Relaxed structures: F-43m InSb(110) on P63mc CdSe(10-10)

5 cells of InSb(110) on 5 of CdSe(10-10), with [1-1-2] along [1-21-3]; the film is strained by +3.6% and −2.2% in the plane and −0.7% along its normal. The learned potential PET-MAD placed the film on the substrate, for up to three pairs of terminations. DFT then relaxed up to 6 Å on each side of the interface, with the rest of the substrate held and the rest of the film rigid, and the same atoms of each slab alone.

The strained slab of F-43m InSb(110) alone (50 In and 50 Sb atoms), relaxed in r2SCAN+rVV10:
100
Lattice="4.3285 7.0487 0 -17.3138 7.0487 0 0 0 34.56" pbc="T T F"
Sb -0.593 1.558 6.72
Sb -2.326 5.788 6.718
Sb -10.119 7.194 6.716
Sb -4.059 10.016 6.717
Sb -11.848 11.423 6.718
In -0.174 4.211 7.553
In -7.965 5.62 7.552
In -15.755 7.027 7.552
In -1.906 8.441 7.553
In -9.696 9.846 7.552
In -1.85 0.907 9.19
In -3.581 5.137 9.189
In -11.372 6.545 9.189
In -5.312 9.366 9.189
In -13.103 10.775 9.19
Sb -4.265 2.357 9.297
Sb 1.795 5.175 9.297
Sb -5.997 6.586 9.296
Sb -13.787 7.994 9.296
Sb -7.728 10.814 9.296
Sb -0.42 1.626 11.553
In 0.252 4.404 11.552
In -7.539 5.814 11.552
Sb -2.151 5.855 11.553
In -15.33 7.223 11.552
Sb -9.943 7.265 11.553
In -1.479 8.633 11.552
In -9.27 10.043 11.552
Sb -3.883 10.084 11.553
Sb -11.674 11.494 11.553
In -1.912 0.879 13.843
Sb -4.316 2.331 13.844
In -3.643 5.109 13.843
Sb 1.744 5.15 13.844
In -11.434 6.518 13.843
Sb -6.047 6.56 13.844
Sb -13.838 7.97 13.844
In -5.375 9.338 13.843
In -13.166 10.748 13.843
Sb -7.778 10.789 13.844
Sb -0.42 1.626 16.135
In 0.252 4.404 16.134
In -7.539 5.814 16.134
Sb -2.151 5.855 16.135
In -15.33 7.223 16.134
Sb -9.943 7.265 16.135
In -1.479 8.633 16.134
In -9.27 10.043 16.134
Sb -3.883 10.084 16.135
Sb -11.674 11.494 16.135
In -1.912 0.879 18.425
Sb -4.316 2.331 18.426
In -3.643 5.109 18.425
Sb 1.744 5.15 18.426
In -11.434 6.518 18.425
Sb -6.047 6.56 18.426
Sb -13.838 7.97 18.426
In -5.375 9.338 18.425
In -13.166 10.748 18.425
Sb -7.778 10.789 18.426
Sb -0.42 1.626 20.717
In 0.252 4.404 20.716
In -7.539 5.814 20.716
Sb -2.151 5.855 20.717
In -15.33 7.223 20.716
Sb -9.943 7.265 20.717
In -1.479 8.633 20.716
In -9.27 10.043 20.716
Sb -3.883 10.084 20.717
Sb -11.674 11.494 20.717
In -1.912 0.879 23.007
Sb -4.316 2.331 23.008
In -3.643 5.109 23.007
Sb 1.744 5.15 23.008
In -11.434 6.518 23.007
Sb -6.047 6.56 23.008
Sb -13.838 7.97 23.008
In -5.375 9.338 23.007
In -13.166 10.748 23.007
Sb -7.778 10.789 23.008
Sb -0.386 1.663 25.271
Sb -2.117 5.892 25.271
Sb -9.908 7.302 25.271
Sb -3.848 10.121 25.271
Sb -11.64 11.531 25.271
In 0.29 4.441 25.356
In -7.501 5.851 25.356
In -15.292 7.261 25.356
In -1.441 8.671 25.356
In -9.232 10.08 25.356
In -4.085 4.937 27.009
In -11.876 6.346 27.009
In 1.975 7.756 27.009
In -5.816 9.166 27.009
In -13.607 10.576 27.009
Sb -4.502 2.289 27.828
Sb 1.558 5.109 27.828
Sb -6.234 6.518 27.828
Sb -14.025 7.928 27.828
Sb -7.965 10.748 27.828
